Relaxed structures from a DFT study of C at the coincidence interface of Mo(110) with Ta-terminated WC-type TaN(0001)

They can include metastable forms and reference structures, such as a clean host or a free molecule. Learned potentials proposed many of the starting structures, and made any amorphous part.

A periodic cell (CMo90N42Ta56), relaxed in r2SCAN with the first 43 atoms held:
189
Lattice="0 7.7175 0 -13.6428 0 0 -0.8689 -1.413 24.5561" pbc="T T T"
Mo -1.758 2.197 0.004
N -2.921 0.584 20.647
N -0.978 2.755 20.648
N -3.889 3.339 20.65
N -1.952 5.534 20.647
N -7.773 -1.166 20.66
N -10.701 -0.664 20.681
N -13.643 -0.034 20.654
N -5.828 1.098 20.654
N -8.746 1.564 20.668
N -11.68 2.104 20.679
N -6.8 3.826 20.656
N -9.723 4.302 20.677
N -12.662 4.89 20.669
N -4.857 6.083 20.653
Ta -3.247 -0.994 22.13
Ta -6.16 -0.54 22.134
Ta -9.056 -0.163 22.14
Ta -11.999 0.39 22.127
Ta -1.297 1.133 22.113
Ta -4.219 1.757 22.135
Ta -7.124 2.152 22.134
Ta -10.029 2.562 22.143
Ta -12.984 3.204 22.12
Ta -2.275 3.939 22.121
Ta -5.192 4.478 22.135
Ta -8.088 4.849 22.136
Ta -11.01 5.319 22.138
Ta -13.963 6.031 22.116
Mo -5.319 0.777 24.472
Mo -13.533 0.854 24.507
Mo -8.064 0.914 24.455
Mo -10.793 0.975 24.521
Mo -3.522 3.332 24.538
Mo -14.448 3.413 24.513
Mo -6.231 3.389 24.458
Mo -11.696 3.512 24.545
Mo -8.98 3.528 24.464
Mo -4.416 5.9 24.501
Mo -12.614 6.034 24.532
Mo -7.147 6.01 24.453
Mo -1.721 5.962 24.546
Mo -9.89 6.125 24.488
Mo -8.103 0.991 2.142
Mo -5.388 0.962 2.135
Mo -6.293 3.546 2.13
Mo -7.199 6.129 2.131
Mo -4.482 6.099 2.149
Mo -2.662 0.943 2.178
Mo -13.565 0.961 2.213
Mo -10.838 0.992 2.179
Mo -3.573 3.519 2.164
Mo -0.831 3.523 2.201
Mo -11.751 3.557 2.197
Mo -9.011 3.567 2.154
Mo -12.661 6.118 2.213
Mo -9.922 6.14 2.166
Mo -1.745 6.089 2.187
Mo -12.655 2.237 4.405
Mo -9.924 2.247 4.395
Mo -7.209 2.246 4.375
Mo -4.487 2.231 4.38
Mo -1.756 2.231 4.401
Mo -13.569 4.807 4.404
Mo -10.831 4.816 4.399
Mo -8.112 4.822 4.382
Mo -5.397 4.808 4.375
Mo -2.667 4.801 4.396
Mo -11.741 7.384 4.402
Mo -9.019 7.395 4.388
Mo -6.302 7.388 4.378
Mo -3.577 7.372 4.385
Mo -0.843 7.379 4.404
Mo -13.569 0.928 6.625
Mo -10.835 0.939 6.633
Mo -8.116 0.938 6.634
Mo -5.405 0.926 6.618
Mo -2.668 0.919 6.611
Mo -11.741 3.506 6.63
Mo -9.024 3.514 6.634
Mo -6.306 3.502 6.63
Mo -3.583 3.496 6.616
Mo -0.839 3.501 6.619
Mo -12.655 6.076 6.625
Mo -9.929 6.088 6.634
Mo -7.214 6.08 6.631
Mo -4.493 6.067 6.622
Mo -1.751 6.068 6.611
Mo -11.746 -0.356 8.849
Mo -3.589 -0.423 8.807
Mo -0.837 -0.392 8.824
Mo -12.666 2.214 8.834
Mo -4.487 2.161 8.835
Mo -1.753 2.172 8.815
Mo -2.652 4.746 8.834
Mo -13.567 4.764 8.82
Mo -5.416 4.762 8.848
Mo -6.309 -0.378 8.871
Mo -9.018 -0.349 8.879
Mo -9.918 2.222 8.865
Mo -7.212 2.21 8.877
Mo -10.832 4.796 8.86
Mo -8.115 4.792 8.878
Mo -2.666 0.794 11.008
Mo -11.721 3.536 11.032
Mo -3.688 3.454 10.982
Mo -1.752 5.956 11.044
Mo -13.513 0.821 11.075
Mo -5.383 0.823 11.086
Mo -10.819 1.003 11.07
Mo -8.102 0.956 11.124
Mo -0.878 3.338 11.111
Mo -6.301 3.448 11.108
Mo -9.014 3.569 11.116
Mo -12.653 6.028 11.064
Mo -4.466 5.98 11.069
Mo -7.191 6.06 11.119
Mo -9.923 6.16 11.097
C -2.468 2.39 12.269
Ta -4.261 1.789 13.436
Ta -10.034 2.584 13.45
Ta -5.22 4.52 13.45
Ta -6.182 -0.511 13.455
Ta -9.068 -0.139 13.453
Ta -11.993 0.402 13.474
Ta -1.235 1.132 13.495
Ta -7.142 2.186 13.454
Ta -12.962 3.241 13.468
Ta -2.31 4.07 13.511
Ta -8.102 4.88 13.457
Ta -11.01 5.34 13.461
Ta -13.963 6.059 13.486
Ta -3.273 6.772 13.455
N -10.699 -0.648 14.92
N -5.831 1.122 14.934
N -8.753 1.584 14.928
N -11.68 2.126 14.915
N -0.979 2.778 14.943
N -3.897 3.372 14.935
N -6.809 3.849 14.935
N -9.726 4.322 14.922
N -12.66 4.912 14.934
N -4.867 6.115 14.941
N -7.78 6.572 14.935
N -13.629 -0.014 14.963
N -2.919 0.613 14.95
N -1.942 5.578 14.981
Ta -4.218 1.677 16.348
Ta -6.167 -0.554 16.353
Ta -9.085 -0.055 16.352
Ta -12.004 0.5 16.358
Ta -1.291 1.107 16.362
Ta -7.137 2.183 16.351
Ta -10.06 2.694 16.35
Ta -12.984 3.274 16.353
Ta -2.268 3.878 16.363
Ta -5.193 4.424 16.351
Ta -8.112 4.92 16.353
Ta -11.033 5.45 16.354
Ta -13.955 6.051 16.367
Ta -3.245 6.644 16.358
N -10.706 -0.612 17.801
N -13.631 -0.023 17.802
N -2.918 0.566 17.796
N -5.836 1.095 17.795
N -8.758 1.601 17.798
N -11.682 2.153 17.8
N -0.966 2.75 17.797
N -3.891 3.319 17.794
N -6.809 3.834 17.796
N -9.733 4.349 17.8
N -12.657 4.92 17.801
N -1.941 5.521 17.803
N -4.864 6.069 17.796
N -7.784 6.575 17.798
Ta -3.243 -1.092 19.238
Ta -6.162 -0.567 19.239
Ta -9.084 -0.066 19.244
Ta -12.007 0.489 19.244
Ta -1.293 1.094 19.236
Ta -4.217 1.662 19.237
Ta -7.135 2.171 19.24
Ta -10.058 2.683 19.246
Ta -12.983 3.262 19.241
Ta -2.269 3.863 19.237
Ta -5.19 4.409 19.238
Ta -8.11 4.909 19.242
Ta -11.033 5.44 19.246
Ta -13.959 6.037 19.241

A periodic cell (CMo90N42Ta56), relaxed in r2SCAN with the first 43 atoms held:
189
Lattice="0 7.7175 0 -13.6428 0 0 -0.8689 -1.413 24.5561" pbc="T T T"
Mo -1.758 2.197 0.004
N -2.921 0.584 20.647
N -0.978 2.755 20.648
N -3.889 3.339 20.65
N -1.952 5.534 20.647
N -7.773 -1.166 20.66
N -10.701 -0.664 20.681
N -13.643 -0.034 20.654
N -5.828 1.098 20.654
N -8.746 1.564 20.668
N -11.68 2.104 20.679
N -6.8 3.826 20.656
N -9.723 4.302 20.677
N -12.662 4.89 20.669
N -4.857 6.083 20.653
Ta -3.247 -0.994 22.13
Ta -6.16 -0.54 22.134
Ta -9.056 -0.163 22.14
Ta -11.999 0.39 22.127
Ta -1.297 1.133 22.113
Ta -4.219 1.757 22.135
Ta -7.124 2.152 22.134
Ta -10.029 2.562 22.143
Ta -12.984 3.204 22.12
Ta -2.275 3.939 22.121
Ta -5.192 4.478 22.135
Ta -8.088 4.849 22.136
Ta -11.01 5.319 22.138
Ta -13.963 6.031 22.116
Mo -5.319 0.777 24.472
Mo -13.533 0.854 24.507
Mo -8.064 0.914 24.455
Mo -10.793 0.975 24.521
Mo -3.522 3.332 24.538
Mo -14.448 3.413 24.513
Mo -6.231 3.389 24.458
Mo -11.696 3.512 24.545
Mo -8.98 3.528 24.464
Mo -4.416 5.9 24.501
Mo -12.614 6.034 24.532
Mo -7.147 6.01 24.453
Mo -1.721 5.962 24.546
Mo -9.89 6.125 24.488
Mo -8.1 1.031 2.142
Mo -5.385 1.002 2.133
Mo -6.29 3.585 2.127
Mo -4.48 6.14 2.146
Mo -7.194 6.168 2.13
Mo -13.559 1.008 2.211
Mo -10.832 1.037 2.177
Mo -2.657 0.986 2.175
Mo -11.745 3.603 2.195
Mo -9.005 3.608 2.153
Mo -3.571 3.562 2.161
Mo -0.825 3.57 2.197
Mo -1.74 6.134 2.184
Mo -12.654 6.166 2.21
Mo -9.917 6.182 2.165
Mo -0.838 -0.252 4.4
Mo -11.73 -0.25 4.398
Mo -9.006 -0.245 4.384
Mo -12.647 2.323 4.397
Mo -9.913 2.327 4.394
Mo -7.199 2.321 4.375
Mo -4.482 2.311 4.374
Mo -1.753 2.319 4.394
Mo -13.563 4.894 4.401
Mo -10.819 4.9 4.395
Mo -8.103 4.898 4.38
Mo -5.39 4.888 4.373
Mo -2.664 4.886 4.388
Mo -6.296 7.464 4.373
Mo -3.573 7.454 4.379
Mo -5.39 1.046 6.62
Mo -13.558 1.064 6.601
Mo -10.816 1.064 6.623
Mo -8.104 1.053 6.634
Mo -2.665 1.057 6.609
Mo -11.728 3.641 6.623
Mo -9.004 3.629 6.635
Mo -6.295 3.619 6.626
Mo -3.576 3.627 6.608
Mo -0.836 3.636 6.602
Mo -12.638 6.207 6.616
Mo -9.911 6.206 6.634
Mo -7.197 6.194 6.632
Mo -4.484 6.194 6.613
Mo -1.751 6.202 6.609
Mo -11.73 -0.177 8.828
Mo -3.564 -0.236 8.826
Mo -0.83 -0.189 8.783
Mo -4.482 2.333 8.833
Mo -12.635 2.418 8.791
Mo -1.753 2.367 8.797
Mo -5.391 4.903 8.849
Mo -2.657 4.927 8.813
Mo -13.569 4.958 8.819
Mo -9.005 -0.213 8.884
Mo -6.297 -0.239 8.862
Mo -7.198 2.34 8.88
Mo -9.904 2.373 8.875
Mo -10.8 4.947 8.853
Mo -8.101 4.923 8.886
Mo -13.54 1.206 10.937
Mo -2.729 1.093 11.029
Mo -3.583 3.609 11.027
Mo -4.485 6.121 11.033
Mo -12.575 6.25 10.967
Mo -5.38 0.967 11.076
Mo -8.101 1.051 11.128
Mo -10.834 1.186 11.084
Mo -6.282 3.549 11.104
Mo -11.743 3.739 11.055
Mo -9.016 3.677 11.128
Mo -0.855 3.701 11.059
Mo -7.188 6.154 11.121
Mo -9.926 6.288 11.114
Mo -1.744 6.285 11.071
C -13.802 -0.324 12.208
Ta -12.017 0.293 13.442
Ta -10.026 2.572 13.444
Ta -10.999 5.284 13.447
Ta -6.159 -0.491 13.457
Ta -9.06 -0.128 13.453
Ta -1.286 0.992 13.497
Ta -4.208 1.738 13.468
Ta -7.126 2.207 13.457
Ta -12.961 3.071 13.454
Ta -2.269 3.835 13.48
Ta -5.191 4.492 13.46
Ta -8.091 4.9 13.457
Ta -3.272 6.652 13.48
Ta -13.96 5.852 13.554
N -10.696 -0.679 14.917
N -5.829 1.104 14.942
N -8.742 1.572 14.931
N -11.667 2.056 14.911
N -0.966 2.68 14.937
N -6.798 3.837 14.941
N -9.713 4.299 14.924
N -12.63 4.814 14.937
N -4.863 6.074 14.947
N -7.77 6.565 14.936
N -13.636 -0.115 14.97
N -2.924 0.546 14.953
N -3.894 3.316 14.951
N -1.953 5.474 14.971
Ta -10.053 2.663 16.348
Ta -11.026 5.412 16.349
Ta -6.162 -0.577 16.356
Ta -9.081 -0.077 16.35
Ta -12.002 0.45 16.353
Ta -1.289 1.046 16.366
Ta -4.215 1.637 16.361
Ta -7.133 2.164 16.354
Ta -12.976 3.21 16.352
Ta -2.264 3.818 16.363
Ta -5.188 4.392 16.358
Ta -8.106 4.903 16.354
Ta -13.954 5.982 16.383
Ta -3.24 6.591 16.364
N -10.703 -0.638 17.797
N -13.627 -0.061 17.803
N -2.915 0.53 17.802
N -5.835 1.076 17.799
N -8.755 1.583 17.799
N -11.677 2.119 17.797
N -0.961 2.71 17.799
N -3.889 3.292 17.8
N -6.808 3.818 17.799
N -9.729 4.328 17.798
N -12.65 4.881 17.801
N -1.941 5.48 17.806
N -4.862 6.046 17.8
N -7.781 6.559 17.799
Ta -6.162 -0.577 19.241
Ta -9.083 -0.076 19.244
Ta -12.005 0.473 19.244
Ta -1.29 1.075 19.239
Ta -4.215 1.647 19.241
Ta -7.135 2.162 19.241
Ta -10.057 2.671 19.245
Ta -12.98 3.243 19.241
Ta -2.266 3.844 19.239
Ta -5.189 4.397 19.241
Ta -8.109 4.9 19.242
Ta -11.031 5.426 19.246
Ta -13.956 6.018 19.245
Ta -3.242 6.608 19.241

A periodic cell (CMo90N42Ta56), relaxed in r2SCAN with the first 43 atoms held:
189
Lattice="0 7.7175 0 -13.6428 0 0 -0.8689 -1.413 24.5561" pbc="T T T"
Mo -1.758 2.197 0.004
N -2.921 0.584 20.647
N -0.978 2.755 20.648
N -3.889 3.339 20.65
N -1.952 5.534 20.647
N -7.773 -1.166 20.66
N -10.701 -0.664 20.681
N -13.643 -0.034 20.654
N -5.828 1.098 20.654
N -8.746 1.564 20.668
N -11.68 2.104 20.679
N -6.8 3.826 20.656
N -9.723 4.302 20.677
N -12.662 4.89 20.669
N -4.857 6.083 20.653
Ta -3.247 -0.994 22.13
Ta -6.16 -0.54 22.134
Ta -9.056 -0.163 22.14
Ta -11.999 0.39 22.127
Ta -1.297 1.133 22.113
Ta -4.219 1.757 22.135
Ta -7.124 2.152 22.134
Ta -10.029 2.562 22.143
Ta -12.984 3.204 22.12
Ta -2.275 3.939 22.121
Ta -5.192 4.478 22.135
Ta -8.088 4.849 22.136
Ta -11.01 5.319 22.138
Ta -13.963 6.031 22.116
Mo -5.319 0.777 24.472
Mo -13.533 0.854 24.507
Mo -8.064 0.914 24.455
Mo -10.793 0.975 24.521
Mo -3.522 3.332 24.538
Mo -14.448 3.413 24.513
Mo -6.231 3.389 24.458
Mo -11.696 3.512 24.545
Mo -8.98 3.528 24.464
Mo -4.416 5.9 24.501
Mo -12.614 6.034 24.532
Mo -7.147 6.01 24.453
Mo -1.721 5.962 24.546
Mo -9.89 6.125 24.488
Mo -8.111 1.016 2.142
Mo -5.393 0.987 2.134
Mo -6.3 3.571 2.129
Mo -4.488 6.123 2.149
Mo -7.206 6.154 2.132
Mo -13.572 0.989 2.213
Mo -10.847 1.021 2.179
Mo -2.667 0.97 2.177
Mo -3.579 3.545 2.165
Mo -0.838 3.55 2.2
Mo -11.759 3.586 2.197
Mo -9.019 3.592 2.153
Mo -12.669 6.147 2.213
Mo -1.75 6.117 2.186
Mo -9.93 6.167 2.166
Mo -12.672 2.29 4.406
Mo -9.941 2.298 4.393
Mo -7.224 2.294 4.374
Mo -4.5 2.281 4.379
Mo -1.768 2.282 4.401
Mo -13.587 4.861 4.406
Mo -10.849 4.867 4.398
Mo -8.128 4.872 4.381
Mo -5.409 4.858 4.373
Mo -2.68 4.85 4.393
Mo -11.757 7.436 4.402
Mo -9.036 7.445 4.384
Mo -6.317 7.434 4.373
Mo -3.589 7.422 4.384
Mo -0.858 7.432 4.406
Mo -13.586 1.004 6.626
Mo -10.865 1.018 6.633
Mo -8.143 1.012 6.628
Mo -5.421 1.003 6.616
Mo -2.688 1.003 6.616
Mo -11.771 3.587 6.63
Mo -9.053 3.591 6.628
Mo -6.329 3.579 6.623
Mo -3.596 3.574 6.608
Mo -0.865 3.579 6.626
Mo -4.506 6.142 6.612
Mo -1.778 6.149 6.625
Mo -12.678 6.155 6.63
Mo -9.955 6.162 6.635
Mo -7.238 6.152 6.619
Mo -6.337 -0.301 8.837
Mo -3.607 -0.301 8.825
Mo -0.877 -0.275 8.825
Mo -12.694 2.315 8.846
Mo -7.267 2.309 8.845
Mo -4.503 2.284 8.827
Mo -1.768 2.28 8.816
Mo -5.433 4.838 8.824
Mo -2.689 4.85 8.843
Mo -13.603 4.876 8.832
Mo -11.773 -0.254 8.857
Mo -9.057 -0.255 8.872
Mo -9.961 2.322 8.868
Mo -10.863 4.893 8.866
Mo -8.151 4.88 8.875
Mo -5.565 1.043 10.964
Mo -3.603 3.488 11.026
Mo -12.666 6.217 11.045
Mo -2.747 0.897 11.084
Mo -13.585 1.018 11.057
Mo -8.168 1.047 11.114
Mo -10.87 1.135 11.089
Mo -0.878 3.536 11.089
Mo -6.314 3.569 11.093
Mo -11.77 3.692 11.062
Mo -9.05 3.658 11.118
Mo -7.231 6.136 11.1
Mo -4.502 6.082 11.057
Mo -1.747 6.076 11.074
Mo -9.96 6.26 11.113
C -4.356 0.062 12.265
Ta -6.165 -0.503 13.435
Ta -7.136 2.214 13.448
Ta -10.991 5.308 13.45
Ta -9.056 -0.119 13.452
Ta -11.966 0.347 13.457
Ta -1.249 1.072 13.476
Ta -4.221 1.812 13.473
Ta -10.02 2.586 13.451
Ta -12.95 3.133 13.474
Ta -2.248 3.865 13.49
Ta -5.187 4.507 13.452
Ta -8.094 4.9 13.454
Ta -13.922 5.946 13.482
Ta -3.132 6.622 13.526
N -10.683 -0.669 14.919
N -13.614 -0.075 14.93
N -2.902 0.556 14.95
N -5.819 1.112 14.928
N -8.735 1.58 14.93
N -11.659 2.084 14.917
N -0.953 2.714 14.949
N -6.791 3.846 14.936
N -9.708 4.309 14.926
N -12.632 4.849 14.923
N -4.841 6.082 14.948
N -7.754 6.57 14.93
N -3.871 3.334 14.964
N -1.91 5.487 14.98
Ta -6.149 -0.57 16.347
Ta -9.069 -0.069 16.35
Ta -7.124 2.172 16.349
Ta -11.992 0.468 16.351
Ta -1.275 1.064 16.358
Ta -4.201 1.647 16.356
Ta -10.044 2.676 16.351
Ta -12.965 3.234 16.357
Ta -2.248 3.835 16.37
Ta -5.177 4.403 16.356
Ta -8.097 4.91 16.351
Ta -11.017 5.427 16.351
Ta -13.936 6.007 16.363
Ta -3.224 6.602 16.371
N -10.695 -0.628 17.798
N -13.62 -0.049 17.798
N -2.906 0.542 17.798
N -5.826 1.081 17.794
N -8.747 1.59 17.797
N -11.67 2.131 17.798
N -0.952 2.722 17.8
N -3.881 3.3 17.8
N -6.8 3.824 17.797
N -9.722 4.337 17.799
N -12.644 4.897 17.8
N -1.926 5.491 17.804
N -4.855 6.054 17.797
N -7.772 6.566 17.796
Ta -3.237 -1.104 19.241
Ta -6.157 -0.573 19.238
Ta -9.078 -0.072 19.243
Ta -12.001 0.479 19.243
Ta -1.286 1.08 19.237
Ta -4.211 1.652 19.239
Ta -7.13 2.165 19.239
Ta -10.053 2.675 19.245
Ta -12.976 3.25 19.242
Ta -2.262 3.85 19.241
Ta -5.185 4.401 19.24
Ta -8.104 4.904 19.241
Ta -11.027 5.432 19.245
Ta -13.952 6.025 19.241

A slab (CMo90N42Ta56), relaxed in r2SCAN with the first 43 atoms held:
189
Lattice="0 7.7175 0 -13.6428 0 0 0 0 35.09" pbc="T T F"
N -2.921 0.584 13.675
N -5.828 1.098 13.682
N -8.746 1.564 13.696
N -11.68 2.104 13.707
N -0.978 2.755 13.675
N -3.889 3.339 13.678
N -6.8 3.826 13.684
N -9.723 4.302 13.704
N -12.662 4.89 13.697
N -1.952 5.534 13.675
N -4.857 6.083 13.681
N -7.773 6.551 13.688
N -10.701 7.053 13.709
N 0 7.683 13.682
Ta -1.297 1.133 15.141
Ta -12.984 3.204 15.148
Ta -2.275 3.939 15.149
Ta -0.32 6.031 15.143
Ta -11.999 0.39 15.154
Ta -4.219 1.757 15.163
Ta -7.124 2.152 15.162
Ta -10.029 2.562 15.171
Ta -5.192 4.478 15.163
Ta -8.088 4.849 15.164
Ta -11.01 5.319 15.166
Ta -3.247 6.723 15.158
Ta -6.16 7.177 15.162
Ta -9.056 7.554 15.168
Mo -5.319 0.777 17.499
Mo -13.533 0.854 17.535
Mo -8.064 0.914 17.482
Mo -10.793 0.975 17.549
Mo -6.231 3.389 17.485
Mo -0.805 3.413 17.541
Mo -8.98 3.528 17.492
Mo -4.416 5.9 17.528
Mo -7.147 6.01 17.481
Mo -9.89 6.125 17.516
Mo -2.626 0.784 17.587
Mo -3.522 3.332 17.566
Mo -11.696 3.512 17.573
Mo -12.614 6.034 17.56
Mo -1.721 5.962 17.573
C -3.578 4.886 5.386
Ta -11.992 0.524 6.514
Ta -1.275 1.061 6.505
Ta -4.233 1.558 6.509
Ta -7.151 2.172 6.518
Ta -10.051 2.725 6.507
Ta -12.965 3.274 6.506
Ta -2.214 3.794 6.453
Ta -5.241 4.371 6.455
Ta -8.118 4.934 6.51
Ta -11.02 5.484 6.514
Ta -0.236 6.049 6.506
Ta -3.23 6.616 6.459
Ta -6.215 7.167 6.513
Ta -9.092 7.691 6.516
N -3.89 3.266 7.941
N -1.924 5.481 7.938
N -4.873 6.03 7.947
N -2.909 0.536 7.958
N -5.845 1.067 7.974
N -8.763 1.62 7.984
N -11.678 2.169 7.977
N -0.933 2.702 7.967
N -6.846 3.813 7.976
N -9.733 4.373 7.979
N -12.641 4.928 7.977
N -7.794 6.586 7.978
N -10.701 7.131 7.984
N -13.617 7.685 7.972
Ta -12.003 0.507 9.39
Ta -1.286 1.066 9.38
Ta -4.214 1.626 9.377
Ta -7.14 2.166 9.391
Ta -10.061 2.71 9.39
Ta -12.979 3.266 9.385
Ta -2.262 3.827 9.36
Ta -5.188 4.376 9.365
Ta -8.114 4.92 9.389
Ta -11.03 5.467 9.392
Ta -0.313 6.025 9.378
Ta -3.238 6.581 9.364
Ta -6.163 7.127 9.384
Ta -9.087 7.675 9.394
N -2.914 0.53 10.813
N -5.834 1.073 10.824
N -8.758 1.604 10.835
N -11.683 2.155 10.833
N -0.966 2.728 10.815
N -3.887 3.29 10.806
N -6.807 3.823 10.824
N -9.732 4.356 10.836
N -12.658 4.917 10.829
N -1.942 5.488 10.808
N -4.858 6.038 10.811
N -7.782 6.571 10.832
N -10.708 7.112 10.838
N -13.633 7.68 10.822
Ta -12.01 0.488 12.275
Ta -1.294 1.083 12.262
Ta -4.214 1.648 12.264
Ta -7.133 2.166 12.273
Ta -10.059 2.684 12.28
Ta -12.985 3.259 12.27
Ta -2.268 3.849 12.257
Ta -5.186 4.397 12.262
Ta -8.108 4.907 12.275
Ta -11.035 5.441 12.279
Ta -0.318 6.03 12.265
Ta -3.241 6.61 12.259
Ta -6.159 7.141 12.269
Ta -9.083 7.651 12.279
Mo -4.437 2.126 19.747
Mo -9.879 2.173 19.735
Mo -7.158 2.153 19.709
Mo -10.792 4.747 19.747
Mo -8.065 4.736 19.712
Mo -5.345 4.705 19.73
Mo -8.971 7.315 19.721
Mo -6.251 7.286 19.715
Mo -1.696 2.129 19.784
Mo -12.621 2.165 19.781
Mo -13.529 4.725 19.797
Mo -2.609 4.696 19.769
Mo -11.708 7.317 19.761
Mo -3.524 7.267 19.759
Mo -0.79 7.285 19.798
Mo -13.523 0.862 21.991
Mo -10.792 0.871 21.975
Mo -8.07 0.867 21.955
Mo -5.349 0.854 21.962
Mo -2.621 0.857 21.989
Mo -11.699 3.439 21.983
Mo -8.977 3.443 21.96
Mo -6.257 3.431 21.956
Mo -3.53 3.425 21.981
Mo -0.796 3.434 21.993
Mo -12.609 6.008 21.989
Mo -9.885 6.017 21.967
Mo -7.164 6.008 21.954
Mo -4.439 5.996 21.971
Mo -1.711 6.006 21.993
Mo -12.616 2.148 24.214
Mo -9.886 2.148 24.204
Mo -7.161 2.149 24.198
Mo -4.437 2.15 24.204
Mo -1.705 2.148 24.215
Mo -13.526 4.72 24.214
Mo -10.795 4.721 24.209
Mo -8.068 4.722 24.198
Mo -5.346 4.722 24.201
Mo -2.616 4.72 24.213
Mo -11.706 7.293 24.212
Mo -8.977 7.294 24.199
Mo -6.254 7.295 24.199
Mo -3.527 7.294 24.209
Mo -0.794 7.293 24.215
Mo -10.795 0.86 26.448
Mo -8.07 0.861 26.441
Mo -5.346 0.86 26.443
Mo -2.619 0.861 26.45
Mo -8.978 3.433 26.443
Mo -6.254 3.432 26.441
Mo -3.529 3.433 26.448
Mo -9.886 6.005 26.445
Mo -7.162 6.006 26.44
Mo -4.438 6.005 26.445
Mo -13.527 0.86 26.453
Mo -11.705 3.433 26.45
Mo -0.796 3.433 26.453
Mo -12.616 6.005 26.452
Mo -1.708 6.006 26.451
Mo -12.618 2.144 28.575
Mo -9.887 2.142 28.573
Mo -7.162 2.146 28.57
Mo -4.436 2.152 28.573
Mo -1.706 2.15 28.575
Mo -13.529 4.718 28.575
Mo -10.796 4.715 28.573
Mo -8.07 4.717 28.571
Mo -5.344 4.723 28.572
Mo -2.616 4.724 28.575
Mo -11.707 7.288 28.574
Mo -8.978 7.288 28.572
Mo -6.253 7.294 28.571
Mo -3.526 7.296 28.574
Mo -0.796 7.293 28.575
